Relaxed structures: amorphous In71Sn18Al11 oxide

A learned potential made each cell by melting and quenching, and DFT then relaxed it at 0 K.

A cell of the glass, with its volume free (Al4In28O62Sn7), relaxed in r2SCAN+rVV10:
101
Lattice="10.9715 0 0 0 10.9715 0 0 0 10.9715" pbc="T T T"
In 0.158 8.916 0.14
In 3.984 3.876 0.154
O 5.59 5.264 0.191
Sn 3.631 9.965 0.16
O 4.439 1.905 0.318
O 2.709 5.411 0.344
O 7.569 0.283 0.422
O 8.53 4.148 0.402
O 6.675 8.487 0.534
O 9.982 1.378 0.71
O 0.125 4.999 0.887
O 1.784 10.408 0.864
O 9.384 9.482 1.201
O 1.933 2.271 1.344
In 4.699 7.1 1.337
O 7.096 2.497 1.539
O 8.944 6.538 1.5
O 1.013 8.046 1.792
Al 9.606 0.108 1.915
Al 6.869 0.859 1.938
In 6.654 4.493 1.941
Sn 7.958 8.142 2.034
In 1.523 6.084 2.058
O 3.874 9.229 2.144
In 3.883 1.768 2.271
In 9.687 4.66 2.353
O 5.343 0.331 2.478
O 4.696 3.68 2.499
O 6.4 6.581 2.549
O 3.411 6.373 2.925
In 1.681 9.683 2.939
O 0.058 0.182 2.968
O 8.244 0.523 3.081
Sn 1.113 1.93 3.12
O 6.532 9.055 3.314
O 10.368 2.864 3.403
Al 4.935 9.847 3.502
O 2.682 0.668 3.61
O 8.04 4.141 3.584
O 10.939 5.814 3.635
O 1.981 3.63 3.842
O 8.986 8.714 3.766
In 3.906 4.674 4.164
In 8.829 2.071 4.557
In 6.236 7.29 4.639
O 1.038 8.76 4.666
O 4.321 8.581 4.826
In 7.773 10.107 4.82
In 10.148 7.531 4.93
O 5.601 10.88 4.938
O 5.752 5.342 5.013
In 0.563 4.496 5.196
O 6.851 2.505 5.4
Sn 7.555 4.606 5.544
O 8.231 6.485 5.466
In 2.474 7.629 5.529
O 3.002 5.679 5.755
Sn 4.952 1.536 5.865
O 4.093 3.262 5.892
O 9.613 3.505 5.989
O 8.615 0.525 6.146
O 0.505 6.456 6.098
O 6.836 8.752 6.1
O 3.534 0.254 6.625
In 4.885 9.585 6.736
O 1.444 3.614 6.853
O 0.26 0.748 7.167
O 9.709 8.428 7.187
Sn 3.217 4.451 7.399
O 2.674 8.644 7.436
In 7.572 2.08 7.549
O 7.367 4.155 7.458
O 5.845 0.92 7.576
In 10.76 2.811 7.84
In 1.89 10.643 7.791
In 7.609 7.99 7.888
O 4.776 5.651 8.029
In 0.049 6.803 8.015
In 9.688 10.514 7.995
O 5.467 8.412 8.317
O 2.098 5.902 8.53
O 10.371 4.882 8.814
In 3.748 7.301 8.785
O 9.145 1.712 8.889
O 3.874 3.324 8.981
O 7.976 9.763 9.018
In 6.351 4.854 9.14
O 7.728 6.436 9.218
In 4.759 1.402 9.317
O 1.015 2.72 9.536
O 0.262 10.3 9.512
O 2.904 0.224 9.566
O 6.684 2.693 9.59
O 10.782 7.283 9.972
In 1.156 4.7 10.08
O 5.319 10.499 10.248
Al 6.952 9.866 10.443
In 9.289 5.882 10.479
In 1.019 1.096 10.719
O 3.598 8.016 10.724
Sn 8.292 2.21 10.788

A cell of the glass, with its volume free (Al5In27O62Sn7), relaxed in r2SCAN+rVV10:
101
Lattice="10.9924 0 0 0 10.9924 0 0 0 10.9924" pbc="T T T"
O 0.49 10.138 0.002
O 3.564 1.512 0.075
O 4.623 6.592 0.249
O 0.299 7.591 0.195
O 6.353 1.341 0.312
O 2.817 9.043 0.319
O 10.601 4.833 0.89
O 5.118 4.08 1.122
In 7.168 8.367 1.096
Sn 10.009 10.742 1.171
O 2.521 3.772 1.353
O 5.357 9.405 1.625
Al 3.418 2.219 1.724
In 0.438 2.955 1.739
O 8.151 3.425 1.694
In 3.625 5.527 1.777
In 1.465 8.5 1.786
O 8.222 10.007 1.753
O 7.153 6.531 1.854
In 6.375 0.291 2.043
In 8.955 5.28 2.127
O 9.931 1.426 2.219
O 1.922 1.456 2.294
O 1.953 6.564 2.602
O 10.915 9.663 2.712
O 4.803 1.91 2.78
In 6.318 3.52 2.752
O 10.147 6.782 3.188
Al 4.414 9.325 3.178
O 2.705 9.655 3.178
O 10.753 4.156 3.341
O 7.254 1.575 3.491
Al 0.582 5.783 3.456
O 4.668 5.241 3.559
O 7.573 5.018 3.771
O 4.588 7.735 3.821
Sn 6.274 6.633 3.85
In 1.759 0.301 4
O 5.42 10.549 3.995
Sn 9.177 1.324 4.117
In 9.605 8.603 4.083
O 7.503 8.217 4.163
O 0.163 1.466 4.685
Sn 5.301 1.441 4.836
O 8.931 10.487 4.835
O 3.257 1.599 5.02
O 1.334 5.328 4.975
In 3.319 6.243 5.002
O 5.767 3.34 5.163
In 0.173 3.546 5.354
O 9.039 2.843 5.507
In 6.965 9.741 5.592
In 7.609 4.519 5.74
O 6.114 6.156 5.838
O 10.382 8.327 6.02
O 6.736 0.765 6.072
O 1.891 10.718 6.245
O 2.494 7.649 6.303
O 5.163 9.113 6.478
O 3.451 5.039 6.769
Sn 2.487 1.593 6.902
O 0.992 2.91 7.111
O 8.913 5.402 7.069
In 0.037 9.971 7.059
In 5.012 3.875 7.232
In 8.111 1.823 7.291
O 7.716 8.669 7.379
In 3.306 9.295 7.361
O 4.393 1.831 7.474
In 5.925 7.453 7.519
O 9.83 0.564 7.621
O 7.031 3.621 7.575
In 9.452 7.311 7.659
In 2.368 6.345 7.984
O 0.504 7.117 8.641
O 4.024 7.586 8.614
O 1.519 9.563 8.638
Al 8.143 4.732 8.699
O 6.452 5.879 8.734
O 7.08 0.849 8.805
O 1.965 1.368 8.849
In 10.821 1.87 8.931
O 9.177 3.106 8.877
O 9.854 9.047 8.951
In 8.075 10.083 9.107
O 4.182 10.386 9.208
O 4.466 3.702 9.386
In 5.168 1.261 9.511
O 9.161 6.043 9.518
O 1.743 5.043 9.592
Al 0.41 8.698 9.765
In 2.5 3.204 10.134
O 6.723 8.799 10.143
O 7.356 4.159 10.24
Sn 10.991 5.836 10.242
In 2.375 10.863 10.325
Sn 5.63 5.039 10.41
In 4.591 8.585 10.41
O 9.236 0.596 10.497
O 0.617 2.404 10.752
In 8.129 2.368 10.856

A cell of the glass, with its volume free (Al4In28O62Sn7), relaxed in r2SCAN+rVV10:
101
Lattice="11.0002 0 0 0 11.0002 0 0 0 11.0002" pbc="T T T"
O 8.267 10.238 0.145
O 0.016 2.355 0.311
O 5.316 2.694 0.348
O 3.03 1.341 0.37
Sn 6.731 0.46 0.477
In 6.705 5.771 0.502
O 1.895 6.754 0.505
O 4.933 6.995 0.502
O 2.354 9.472 0.509
O 5.418 9.825 0.553
In 9.329 3.568 0.728
Al 3.632 3.02 1.086
O 7.522 7.559 1.381
O 10.623 10.853 1.398
O 8.058 1.657 1.512
In 3.698 10.748 1.553
O 7.617 4.446 1.724
In 0.505 5.843 1.778
O 10.521 7.765 1.904
In 0.942 1.609 1.98
In 0.961 9.25 2.061
O 5.617 0.838 2.247
In 5.569 8.155 2.193
In 6.25 2.888 2.313
O 4.513 4.086 2.368
O 2.501 2.795 2.485
O 9.99 4.636 2.621
O 2.01 0.029 2.886
In 9.198 0.576 2.929
In 8.849 7.894 3.188
O 4.402 9.679 3.213
O 2.101 5.673 3.328
O 10.576 1.963 3.49
Al 8.401 4.642 3.526
O 6.992 8.934 3.613
O 4.853 6.905 3.742
O 1.817 8.638 3.944
O 7.027 3.568 3.999
Sn 3.156 4.016 3.985
O 7.891 6.264 4.149
In 6.031 10.792 4.165
O 9.708 9.994 4.256
O 7.78 0.847 4.452
Sn 3.008 7.119 4.556
O 10.221 7.388 4.715
In 3.011 10.471 4.657
O 1.956 2.832 5.237
In 10.85 3.055 5.234
O 9.006 4.061 5.216
In 6.161 7.764 5.282
O 4.529 3.35 5.383
In 0.224 8.957 5.451
O 4.631 0.426 5.622
O 4.085 8.537 5.742
In 6.411 4.115 5.815
O 3.114 5.548 5.795
In 9.456 5.952 5.894
Sn 8.666 10.84 5.983
O 0.309 4.96 6.08
O 6.901 9.697 6.19
O 1.645 10.473 6.236
O 6.274 6.122 6.499
O 1.621 7.677 6.478
O 10.218 1.48 6.579
In 3.14 2.948 6.958
O 10.062 9.808 7.041
Sn 1.602 5.826 7.228
O 7.69 1.042 7.278
In 5.803 0.226 7.449
In 2.952 8.984 7.447
Sn 0.374 0.246 7.77
O 7.007 3.732 7.784
O 9.039 6.257 7.839
O 1.703 1.771 8.339
O 4.509 2.055 8.298
In 8.94 2.387 8.311
O 2.51 4.468 8.361
In 7.054 6.013 8.406
O 10.345 3.898 8.592
O 4.381 10.131 8.568
O 0.533 6.532 8.827
O 1.657 10.035 8.866
O 3.302 7.542 9.086
O 6.798 7.987 9.229
O 10.105 0.701 9.298
Al 10.013 5.574 9.255
In 3.139 0.655 9.434
Sn 6.035 2.974 9.47
O 6.312 0.889 9.61
In 1.026 3.459 9.814
O 5.579 5.02 9.78
In 4.977 8.559 9.946
O 7.994 3.03 10.115
In 1.282 8.165 10.078
O 8.438 6.026 10.216
O 10.358 8.999 10.255
In 3.45 5.811 10.419
In 8.466 8.163 10.558
Al 9.956 10.678 10.731
O 2.737 3.983 10.943
O 10.726 5.005 10.895

A cell of the glass, with its volume free (Al4In28O62Sn7), relaxed in r2SCAN+rVV10:
101
Lattice="10.8694 0 0 0 10.8694 0 0 0 10.8694" pbc="T T T"
O 1.407 10.619 0.166
O 7.648 6.278 0.321
In 9.956 6.461 0.491
O 4.493 2.106 0.554
O 3.997 10.135 0.583
O 5.942 4.311 0.721
O 3.913 7.116 0.749
O 7.569 1.969 0.859
In 2.715 1.198 0.991
In 7.788 10.751 0.996
In 2.13 8.78 1.052
O 1.034 6.964 1.406
O 9.649 4.487 1.462
In 5.79 6.422 1.452
In 2.669 5.555 1.729
O 6.418 8.492 1.778
O 10.463 1.39 2.022
In 5.954 2.425 2.145
O 9.225 7.256 2.301
O 2.109 3.721 2.506
In 4.919 9.708 2.492
O 8.663 9.741 2.527
In 0.132 3.207 2.673
O 6.269 0.387 2.787
Al 7.781 8.196 2.902
O 3.169 8.69 2.934
O 0.85 9.577 3.031
O 2.977 1.031 3.078
O 4.267 5.994 3.147
In 8.654 5.222 3.153
O 6.942 6.374 3.221
In 0.043 7.675 3.46
In 10.157 10.811 3.503
O 4.756 3.301 3.589
O 7.255 3.639 3.598
O 1.378 6.203 4.018
Sn 2.997 2.818 4.226
O 9.774 3.727 4.329
In 5.73 5.079 4.421
In 2.563 10.339 4.395
In 3.127 7.203 4.492
O 9.66 6.252 4.638
O 8.744 0.757 4.694
O 1.062 2.617 4.73
O 7.489 8.564 4.651
O 4.68 9.767 4.784
In 6.774 10.587 4.98
Sn 8.207 2.606 5.054
O 10.111 8.737 5.274
O 2.715 4.526 5.454
In 0.485 4.882 5.479
O 0.74 0.213 5.605
O 2.089 8.723 5.737
O 6.566 1.701 5.795
Sn 8.646 7.403 5.939
O 3.103 1.601 6.003
O 7.157 6.017 6.068
O 4.31 6.83 6.167
Al 0.522 9.441 6.187
O 5.355 4.083 6.253
Al 1.227 1.795 6.399
O 8.36 3.484 6.847
In 4.766 8.821 6.776
O 10.389 6.139 7.042
Sn 3.746 4.965 7.069
O 6.306 10.155 7.053
O 0.637 3.412 7.227
Sn 6.804 4.659 7.531
Al 3.525 1.291 7.746
O 8.206 8.264 7.696
In 6.896 1.251 7.834
O 8.826 0.567 7.933
O 0.136 9.291 7.914
O 3.553 10.168 7.989
O 1.714 1.168 8.103
In 9.809 4.317 8.183
O 2.322 5.847 8.174
O 3.485 3.179 8.331
In 0.469 7.142 8.622
O 5.107 5.31 8.677
O 4.984 1.174 8.829
O 8.093 5.441 8.821
O 5.256 8.027 8.921
Sn 9.05 9.735 8.87
O 6.609 3.159 9.005
In 1.725 10.154 9.033
In 1.663 3.906 9.342
In 7.336 7.38 9.448
In 3.674 6.758 9.606
In 5.1 10.062 9.637
O 2.016 8.152 9.735
O 9.492 2.999 9.759
O 0.134 5.369 9.768
O 9.65 7.897 9.829
Sn 4.812 3.482 10
O 7.166 9.694 10.037
O 3.217 4.727 10.617
O 9.556 10.591 10.609
In 10.48 1.49 10.773
O 1.391 2.509 10.842
In 7.939 3.908 10.8

A cell of the glass, with its volume free (Al5In27O62Sn7), relaxed in r2SCAN+rVV10:
101
Lattice="10.9742 0 0 0 10.9742 0 0 0 10.9742" pbc="T T T"
O 3.928 0.764 0.096
In 0.268 7.994 0.128
In 3.804 2.831 0.218
O 5.334 9.023 0.287
Al 10.097 10.857 0.325
O 8.259 0.003 0.376
O 2.153 8.923 0.429
In 8.867 5.656 0.746
In 7.519 8.985 0.826
In 3.949 7.385 0.941
O 10.907 4.998 0.96
O 0.715 0.371 1.121
O 5.262 4.025 1.059
O 2.738 5.719 1.384
O 9.878 9.342 1.361
O 9.586 2.247 1.458
In 4.728 10.545 1.599
In 0.739 2.398 1.885
O 8.301 7.443 2.145
O 8.064 4.653 2.337
O 0.503 7.556 2.318
O 2.938 3.003 2.41
O 5.446 6.674 2.525
O 3.683 8.719 2.538
In 1.78 9.576 2.53
O 6.459 9.874 2.511
In 4.221 4.863 2.71
In 1.074 5.603 2.691
O 3.145 0.211 2.758
O 6.832 2.077 3.109
Sn 8.807 3.01 3.137
Sn 9.774 8.427 3.25
O 10.9 3.864 3.384
Al 3.005 1.688 3.604
In 7.416 6.09 3.65
In 7.334 0.15 3.944
In 5.167 8.226 3.917
O 0.31 9.659 3.953
O 1.308 1.71 4.104
O 2.576 5.463 4.216
O 9.232 1.316 4.25
O 5.565 4.747 4.392
O 9.508 6.795 4.44
O 8.577 9.527 4.532
O 4.184 2.015 4.821
Sn 6.02 2.866 4.872
O 8.159 3.739 4.962
In 10.954 0.358 5.108
O 5.71 9.935 5.081
In 0.9 3.544 5.303
O 6.602 7.103 5.274
O 3.615 8.085 5.387
O 7.119 1.404 5.732
Sn 2.334 6.624 5.911
Al 8.698 2.322 5.957
O 0.709 5.425 6.097
O 2.59 10.794 6.064
O 10.451 2.275 6.228
In 7.403 9.045 6.265
In 10.153 6.788 6.424
In 5.627 5.542 6.51
O 0.979 7.944 6.648
Sn 4.264 9.721 6.564
O 5.499 3.34 6.807
In 3.461 1.764 6.908
O 1.894 2.951 7.038
O 10.677 10.756 7.125
O 3.65 5.893 7.234
O 5.711 8.486 7.358
O 8.935 8.184 7.476
O 4.838 0.455 7.598
In 1.455 9.74 7.615
O 7.654 10.76 7.577
O 8.369 2.735 7.675
O 9.088 5.592 7.78
In 6.546 1.589 7.919
In 0.276 1.798 8.176
O 6.502 5.808 8.335
O 3.316 9.121 8.353
Al 9.082 4.048 8.56
O 1.926 0.655 8.678
In 9.195 10.124 8.677
O 10.776 3.716 8.887
Al 3.414 5.707 8.995
Sn 8.111 6.943 8.994
In 5.215 8.581 9.289
O 1.748 6.095 9.445
O 3.981 4.119 9.498
O 7.62 8.797 9.682
O 9.902 1.073 9.766
O 6.335 2.374 9.871
O 10.887 9.705 9.904
O 4.404 6.778 9.974
In 6.065 4.625 10.142
O 8.402 4.091 10.2
O 9.85 6.801 10.191
Sn 0.894 4.579 10.27
In 2.121 10.858 10.523
In 8.194 2.015 10.764
O 7.161 6.391 10.763
O 1.649 2.882 10.957
